Relaxed structures from a DFT study of atomic C adsorbed on Si-terminated CoSi2(111) precovered with 3.6 CO per nm²

They can include metastable forms and reference structures, such as a clean host or a free molecule. Learned potentials proposed many of the starting structures, and made any amorphous part.

A slab (C5Co36O4Si72), relaxed in rev-vdW-DF2 with the first 54 atoms held:
117
Lattice="11.3475 0 0 -5.6737 9.8272 0 0 0 27.5" pbc="T T F"
Si 0 2.184 6
Si 3.783 2.184 6
Si 7.565 2.184 6
Si -1.891 5.46 6
Si 1.891 5.46 6
Si 5.674 5.46 6
Si -3.782 8.735 6
Si 0 8.735 6
Si 3.783 8.735 6
Co 1.891 1.092 6.772
Co 5.674 1.092 6.772
Co 9.456 1.092 6.772
Co 0 4.368 6.772
Co 3.783 4.368 6.772
Co 7.565 4.368 6.772
Co -1.891 7.643 6.772
Co 1.891 7.643 6.772
Co 5.674 7.643 6.772
Si 0 0 7.544
Si 3.783 0 7.544
Si 7.565 0 7.544
Si -1.891 3.276 7.544
Si 1.891 3.276 7.544
Si 5.674 3.276 7.544
Si -3.783 6.552 7.544
Si 0 6.552 7.544
Si 3.783 6.552 7.544
Si 1.891 1.092 9.088
Si 5.674 1.092 9.088
Si 9.456 1.092 9.088
Si 0 4.368 9.088
Si 3.783 4.368 9.088
Si 7.565 4.368 9.088
Si -1.891 7.643 9.088
Si 1.891 7.643 9.088
Si 5.674 7.643 9.088
Co 0 0 9.861
Co 3.783 0 9.861
Co 7.565 0 9.861
Co -1.891 3.276 9.861
Co 1.891 3.276 9.861
Co 5.674 3.276 9.861
Co -3.783 6.552 9.861
Co 0 6.552 9.861
Co 3.783 6.552 9.861
Si 0 2.184 10.633
Si 3.783 2.184 10.633
Si 7.565 2.184 10.633
Si -1.891 5.46 10.633
Si 1.891 5.46 10.633
Si 5.674 5.46 10.633
Si -3.782 8.735 10.633
Si 0 8.735 10.633
Si 3.783 8.735 10.633
Si 3.77 0.001 12.161
Si 11.327 0.027 12.163
Si 1.883 3.266 12.174
Si 5.707 3.292 12.174
Si 9.412 3.264 12.162
Si -3.773 6.556 12.17
Si -0.011 6.572 12.165
Si 3.765 6.564 12.182
Si 1.899 9.824 12.157
Co 3.822 2.192 12.929
Co -1.883 5.45 12.946
Co 1.863 5.459 12.942
Co 5.681 5.485 12.944
Co 7.558 2.144 13.046
Co -0.054 2.204 12.995
Co -3.81 8.741 12.958
Co -0.011 8.761 12.955
Co 3.79 8.752 13.001
Si 1.897 1.117 13.615
Si 5.654 1.084 13.73
Si -0.015 4.377 13.723
Si 3.782 4.38 13.675
Si 7.563 4.371 13.7
Si -1.898 7.646 13.679
Si 5.657 7.649 13.735
Si 1.875 7.657 13.696
Si 9.451 1.082 13.773
Si 3.852 2.178 15.222
Si -1.863 5.466 15.223
Si 1.831 5.483 15.211
Si 5.68 5.516 15.222
Si -3.816 8.714 15.216
Si -0.045 8.782 15.231
Si 7.515 2.119 15.336
Si -0.066 2.211 15.283
Si 3.789 8.739 15.289
Co 1.897 1.259 15.881
Co 7.554 4.349 16.015
Co 3.799 4.405 15.985
Co -1.922 7.663 15.994
Co 1.861 7.66 16.008
Co 5.658 7.658 16.301
Co -0.024 4.381 16.359
Co 5.585 1.063 16.474
Co 9.493 1.056 16.485
Si 1.976 3.355 16.55
Si 3.674 6.516 16.637
Si 9.363 3.317 16.654
Si 5.648 3.378 16.658
Si -3.704 6.489 16.651
Si -0.037 6.666 16.656
Si 1.855 9.736 16.689
Si 0.179 0.04 16.829
Si -2.091 9.736 16.872
C 1.882 0.344 17.49
C 0.04 4.359 18.103
C 5.662 7.535 18.052
C 5.605 1.148 18.215
C 9.424 1.064 18.23
O 5.648 7.47 19.212
O 0.078 4.333 19.264
O 9.381 1.079 19.39
O 5.633 1.2 19.375

A slab (C5Co36O4Si72), relaxed in rev-vdW-DF2 with the first 54 atoms held:
117
Lattice="11.3475 0 0 -5.6737 9.8272 0 0 0 27.5" pbc="T T F"
Si 0 2.184 6
Si 3.783 2.184 6
Si 7.565 2.184 6
Si -1.891 5.46 6
Si 1.891 5.46 6
Si 5.674 5.46 6
Si -3.782 8.735 6
Si 0 8.735 6
Si 3.783 8.735 6
Co 1.891 1.092 6.772
Co 5.674 1.092 6.772
Co 9.456 1.092 6.772
Co 0 4.368 6.772
Co 3.783 4.368 6.772
Co 7.565 4.368 6.772
Co -1.891 7.643 6.772
Co 1.891 7.643 6.772
Co 5.674 7.643 6.772
Si 0 0 7.544
Si 3.783 0 7.544
Si 7.565 0 7.544
Si -1.891 3.276 7.544
Si 1.891 3.276 7.544
Si 5.674 3.276 7.544
Si -3.783 6.552 7.544
Si 0 6.552 7.544
Si 3.783 6.552 7.544
Si 1.891 1.092 9.088
Si 5.674 1.092 9.088
Si 9.456 1.092 9.088
Si 0 4.368 9.088
Si 3.783 4.368 9.088
Si 7.565 4.368 9.088
Si -1.891 7.643 9.088
Si 1.891 7.643 9.088
Si 5.674 7.643 9.088
Co 0 0 9.861
Co 3.783 0 9.861
Co 7.565 0 9.861
Co -1.891 3.276 9.861
Co 1.891 3.276 9.861
Co 5.674 3.276 9.861
Co -3.783 6.552 9.861
Co 0 6.552 9.861
Co 3.783 6.552 9.861
Si 0 2.184 10.633
Si 3.783 2.184 10.633
Si 7.565 2.184 10.633
Si -1.891 5.46 10.633
Si 1.891 5.46 10.633
Si 5.674 5.46 10.633
Si -3.782 8.735 10.633
Si 0 8.735 10.633
Si 3.783 8.735 10.633
Si -0.001 0.024 12.164
Si 3.752 0.008 12.167
Si 1.888 3.265 12.161
Si 5.662 3.29 12.172
Si 9.441 3.262 12.175
Si 3.759 6.547 12.164
Si -3.746 6.561 12.175
Si -0.035 6.574 12.165
Si 1.889 9.824 12.169
Co 1.833 5.457 12.934
Co 5.701 5.492 12.928
Co 3.792 8.733 12.937
Co -0.023 8.76 12.94
Co 0.009 2.196 13.002
Co 3.774 2.174 13.017
Co 7.533 2.178 12.958
Co -1.879 5.431 12.992
Co -3.806 8.75 12.99
Si 3.776 4.399 13.596
Si 5.666 1.091 13.733
Si 9.44 1.103 13.692
Si -0.006 4.357 13.746
Si 7.549 4.359 13.731
Si -1.903 7.64 13.7
Si 1.869 7.649 13.669
Si 5.664 7.652 13.712
Si 1.872 1.095 13.758
Si 7.496 2.159 15.239
Si 1.791 5.465 15.219
Si 5.698 5.524 15.214
Si 3.773 8.742 15.192
Si -0.015 8.773 15.21
Si -0.018 2.228 15.288
Si 3.778 2.167 15.288
Si -1.872 5.395 15.284
Si -3.832 8.728 15.269
Co 3.773 4.554 15.844
Co 9.423 1.103 16.003
Co -1.913 7.616 16.018
Co 1.843 7.667 15.993
Co 7.498 4.342 16.089
Co 1.871 1.103 16.327
Co 5.64 1.103 16.326
Co 5.676 7.67 16.361
Co 0.037 4.333 16.464
Si 11.226 0.064 16.631
Si 3.683 6.63 16.55
Si -1.906 9.705 16.638
Si 1.948 9.786 16.644
Si 9.346 3.229 16.698
Si -3.718 6.488 16.666
Si -0.011 6.638 16.662
Si 2.072 3.338 16.818
Si 5.573 3.39 16.89
C 3.805 3.605 17.435
C 1.849 1.018 18.08
C 5.661 1.035 18.076
C 5.687 7.601 18.106
C -0.079 4.357 18.205
O 1.831 0.967 19.241
O 5.674 0.982 19.238
O 5.678 7.564 19.267
O -0.137 4.379 19.365

A slab (C5Co36O4Si72), relaxed in rev-vdW-DF2 with the first 54 atoms held:
117
Lattice="11.3475 0 0 -5.6737 9.8272 0 0 0 27.5" pbc="T T F"
Si 0 2.184 6
Si 3.783 2.184 6
Si 7.565 2.184 6
Si -1.891 5.46 6
Si 1.891 5.46 6
Si 5.674 5.46 6
Si -3.782 8.735 6
Si 0 8.735 6
Si 3.783 8.735 6
Co 1.891 1.092 6.772
Co 5.674 1.092 6.772
Co 9.456 1.092 6.772
Co 0 4.368 6.772
Co 3.783 4.368 6.772
Co 7.565 4.368 6.772
Co -1.891 7.643 6.772
Co 1.891 7.643 6.772
Co 5.674 7.643 6.772
Si 0 0 7.544
Si 3.783 0 7.544
Si 7.565 0 7.544
Si -1.891 3.276 7.544
Si 1.891 3.276 7.544
Si 5.674 3.276 7.544
Si -3.783 6.552 7.544
Si 0 6.552 7.544
Si 3.783 6.552 7.544
Si 1.891 1.092 9.088
Si 5.674 1.092 9.088
Si 9.456 1.092 9.088
Si 0 4.368 9.088
Si 3.783 4.368 9.088
Si 7.565 4.368 9.088
Si -1.891 7.643 9.088
Si 1.891 7.643 9.088
Si 5.674 7.643 9.088
Co 0 0 9.861
Co 3.783 0 9.861
Co 7.565 0 9.861
Co -1.891 3.276 9.861
Co 1.891 3.276 9.861
Co 5.674 3.276 9.861
Co -3.783 6.552 9.861
Co 0 6.552 9.861
Co 3.783 6.552 9.861
Si 0 2.184 10.633
Si 3.783 2.184 10.633
Si 7.565 2.184 10.633
Si -1.891 5.46 10.633
Si 1.891 5.46 10.633
Si 5.674 5.46 10.633
Si -3.782 8.735 10.633
Si 0 8.735 10.633
Si 3.783 8.735 10.633
Si 11.313 0.015 12.174
Si 1.898 3.289 12.175
Si 5.689 3.3 12.164
Si 9.415 3.268 12.166
Si 3.76 6.549 12.164
Si -3.772 6.56 12.168
Si -0.008 6.577 12.159
Si -1.89 9.816 12.17
Si 1.9 9.82 12.158
Co -0.038 2.211 12.944
Co 3.824 2.187 12.929
Co -1.882 5.453 12.945
Co 5.679 5.487 12.941
Co 7.54 2.16 12.988
Co 1.86 5.48 12.992
Co -3.811 8.74 12.964
Co 3.772 8.717 13.008
Co 0.01 8.75 13.006
Si 1.891 1.119 13.606
Si 5.662 1.086 13.729
Si 9.449 1.086 13.739
Si -0.018 4.373 13.722
Si 3.785 4.376 13.675
Si 7.562 4.367 13.689
Si -1.9 7.645 13.681
Si 5.657 7.646 13.729
Si 1.879 7.659 13.759
Si -0.054 2.24 15.228
Si 3.844 2.174 15.217
Si -1.888 5.426 15.217
Si 5.7 5.499 15.209
Si -3.84 8.722 15.233
Si 7.507 2.155 15.266
Si 1.832 5.504 15.262
Si 3.779 8.705 15.292
Si 0.002 8.776 15.292
Co 1.879 1.266 15.876
Co 7.552 4.348 16.018
Co 3.799 4.394 15.984
Co -1.926 7.657 15.981
Co 9.478 1.07 16.096
Co 5.661 7.65 16.321
Co -0.029 4.384 16.364
Co 1.868 7.651 16.386
Co 5.578 1.056 16.465
Si 1.965 3.345 16.546
Si -3.707 6.484 16.645
Si 3.777 6.465 16.626
Si 7.615 0.075 16.706
Si 9.356 3.229 16.674
Si 5.657 3.364 16.656
Si -0.137 6.613 16.655
Si -2.118 9.731 16.843
Si 0.061 0.099 16.882
C 1.827 0.307 17.44
C 0.012 4.318 18.11
C 1.858 7.619 18.135
C 5.724 7.568 18.071
C 5.544 1.113 18.208
O 5.734 7.507 19.232
O 0.045 4.28 19.27
O 1.856 7.598 19.297
O 5.538 1.153 19.369

A slab (C5Co36O4Si72), relaxed in rev-vdW-DF2 with the first 54 atoms held:
117
Lattice="11.3475 0 0 -5.6737 9.8272 0 0 0 27.5" pbc="T T F"
Si 0 2.184 6
Si 3.783 2.184 6
Si 7.565 2.184 6
Si -1.891 5.46 6
Si 1.891 5.46 6
Si 5.674 5.46 6
Si -3.782 8.735 6
Si 0 8.735 6
Si 3.783 8.735 6
Co 1.891 1.092 6.772
Co 5.674 1.092 6.772
Co 9.456 1.092 6.772
Co 0 4.368 6.772
Co 3.783 4.368 6.772
Co 7.565 4.368 6.772
Co -1.891 7.643 6.772
Co 1.891 7.643 6.772
Co 5.674 7.643 6.772
Si 0 0 7.544
Si 3.783 0 7.544
Si 7.565 0 7.544
Si -1.891 3.276 7.544
Si 1.891 3.276 7.544
Si 5.674 3.276 7.544
Si -3.783 6.552 7.544
Si 0 6.552 7.544
Si 3.783 6.552 7.544
Si 1.891 1.092 9.088
Si 5.674 1.092 9.088
Si 9.456 1.092 9.088
Si 0 4.368 9.088
Si 3.783 4.368 9.088
Si 7.565 4.368 9.088
Si -1.891 7.643 9.088
Si 1.891 7.643 9.088
Si 5.674 7.643 9.088
Co 0 0 9.861
Co 3.783 0 9.861
Co 7.565 0 9.861
Co -1.891 3.276 9.861
Co 1.891 3.276 9.861
Co 5.674 3.276 9.861
Co -3.783 6.552 9.861
Co 0 6.552 9.861
Co 3.783 6.552 9.861
Si 0 2.184 10.633
Si 3.783 2.184 10.633
Si 7.565 2.184 10.633
Si -1.891 5.46 10.633
Si 1.891 5.46 10.633
Si 5.674 5.46 10.633
Si -3.782 8.735 10.633
Si 0 8.735 10.633
Si 3.783 8.735 10.633
Si 9.459 3.266 12.145
Si 7.551 0.021 12.159
Si 11.325 0.011 12.175
Si 1.866 3.299 12.171
Si 5.678 3.273 12.162
Si -3.773 6.551 12.16
Si -0.021 6.55 12.155
Si 3.765 6.564 12.182
Si -1.886 9.825 12.156
Co 3.772 2.197 12.912
Co 5.687 5.458 12.948
Co -3.783 8.741 12.929
Co -0.013 2.195 13.026
Co 7.573 2.198 13.009
Co -1.896 5.432 13
Co 1.856 5.486 13.008
Co -0.001 8.735 12.964
Co 3.744 8.758 13.007
Si 1.899 1.093 13.676
Si 5.65 1.099 13.695
Si 9.449 1.107 13.745
Si -0.007 4.373 13.737
Si 3.773 4.393 13.671
Si 7.553 4.375 13.703
Si -1.901 7.638 13.659
Si 5.651 7.651 13.672
Si 1.858 7.667 13.766
Si 3.793 2.225 15.148
Si 5.708 5.471 15.223
Si -3.804 8.746 15.165
Si -0.047 8.79 15.239
Si 0.063 2.17 15.308
Si 7.548 2.227 15.275
Si -1.914 5.475 15.266
Si 1.848 5.506 15.301
Si 3.742 8.767 15.301
Co 1.967 1.045 16.046
Co 5.67 1.173 16.024
Co 3.766 4.423 15.986
Co -1.93 7.672 15.996
Co 5.665 7.671 16.002
Co 9.453 1.113 16.382
Co 0.021 4.359 16.415
Co 7.569 4.381 16.387
Co 1.858 7.675 16.395
C -2.381 9.418 16.427
Si -1.882 3.295 16.585
Si 5.561 3.309 16.634
Si 3.861 6.535 16.644
Si -3.828 6.647 16.649
Si 7.446 0.077 16.663
Si 2.035 3.21 16.674
Si -0.121 6.617 16.655
Si -5.602 9.784 16.652
Si 3.86 0.908 17.568
C 9.464 1.074 18.129
C 7.559 4.385 18.13
C 1.97 7.622 18.142
C 0.112 4.381 18.159
O 9.47 1.058 19.29
O 0.151 4.392 19.32
O 7.56 4.38 19.292
O 2.021 7.602 19.302

A slab (C4Co36O4Si72), relaxed in rev-vdW-DF2 with the first 54 atoms held:
116
Lattice="11.3475 0 0 -5.6737 9.8272 0 0 0 27.5" pbc="T T F"
Si 0 2.184 6
Si 3.783 2.184 6
Si 7.565 2.184 6
Si -1.891 5.46 6
Si 1.891 5.46 6
Si 5.674 5.46 6
Si -3.782 8.735 6
Si 0 8.735 6
Si 3.783 8.735 6
Co 1.891 1.092 6.772
Co 5.674 1.092 6.772
Co 9.456 1.092 6.772
Co 0 4.368 6.772
Co 3.783 4.368 6.772
Co 7.565 4.368 6.772
Co -1.891 7.643 6.772
Co 1.891 7.643 6.772
Co 5.674 7.643 6.772
Si 0 0 7.544
Si 3.783 0 7.544
Si 7.565 0 7.544
Si -1.891 3.276 7.544
Si 1.891 3.276 7.544
Si 5.674 3.276 7.544
Si -3.783 6.552 7.544
Si 0 6.552 7.544
Si 3.783 6.552 7.544
Si 1.891 1.092 9.088
Si 5.674 1.092 9.088
Si 9.456 1.092 9.088
Si 0 4.368 9.088
Si 3.783 4.368 9.088
Si 7.565 4.368 9.088
Si -1.891 7.643 9.088
Si 1.891 7.643 9.088
Si 5.674 7.643 9.088
Co 0 0 9.861
Co 3.783 0 9.861
Co 7.565 0 9.861
Co -1.891 3.276 9.861
Co 1.891 3.276 9.861
Co 5.674 3.276 9.861
Co -3.783 6.552 9.861
Co 0 6.552 9.861
Co 3.783 6.552 9.861
Si 0 2.184 10.633
Si 3.783 2.184 10.633
Si 7.565 2.184 10.633
Si -1.891 5.46 10.633
Si 1.891 5.46 10.633
Si 5.674 5.46 10.633
Si -3.782 8.735 10.633
Si 0 8.735 10.633
Si 3.783 8.735 10.633
Si -0.015 0.03 12.162
Si 3.755 0 12.167
Si 7.572 0 12.161
Si 1.881 3.264 12.176
Si 5.678 3.294 12.177
Si 9.427 3.27 12.162
Si -3.78 6.55 12.167
Si -0.01 6.576 12.167
Si 3.754 6.568 12.177
Co 3.791 2.18 12.947
Co -1.885 5.455 12.946
Co 1.861 5.456 12.948
Co 5.663 5.49 12.949
Co -3.813 8.734 12.946
Co -0.011 8.764 12.947
Co -0.033 2.204 12.997
Co 7.554 2.168 12.998
Co 3.792 8.756 12.996
Si 1.881 1.099 13.69
Si 5.66 1.098 13.721
Si -0.017 4.379 13.723
Si 3.769 4.376 13.685
Si 7.552 4.379 13.691
Si -1.905 7.652 13.682
Si 1.875 7.652 13.691
Si 5.663 7.654 13.722
Si 9.442 1.101 13.75
Si 3.805 2.172 15.228
Si 1.823 5.447 15.229
Si -1.87 5.479 15.218
Si 5.649 5.527 15.23
Si -3.825 8.709 15.219
Si -0.049 8.786 15.219
Si -0.036 2.234 15.279
Si 7.517 2.17 15.28
Si 3.797 8.744 15.279
Co 1.873 1.106 16.001
Co 3.759 4.381 15.998
Co 7.539 4.388 16.003
Co -1.917 7.658 16.008
Co 1.865 7.654 16.003
Co 5.651 1.111 16.359
Co 9.431 1.108 16.376
Co -0.021 4.38 16.356
Co 5.644 7.659 16.358
Si 0.076 0.059 16.637
Si 1.969 3.241 16.645
Si 5.643 3.401 16.642
Si 9.346 3.355 16.636
Si 3.667 6.502 16.642
Si 1.856 9.733 16.639
Si -3.718 6.52 16.653
Si -0.027 6.668 16.651
Si -2.001 9.788 16.651
C 9.438 1.107 18.124
C 5.611 1.158 18.103
C 0.035 4.387 18.1
C 5.607 7.597 18.102
O 9.442 1.107 19.286
O 5.594 1.181 19.265
O 0.058 4.389 19.262
O 5.584 7.573 19.263
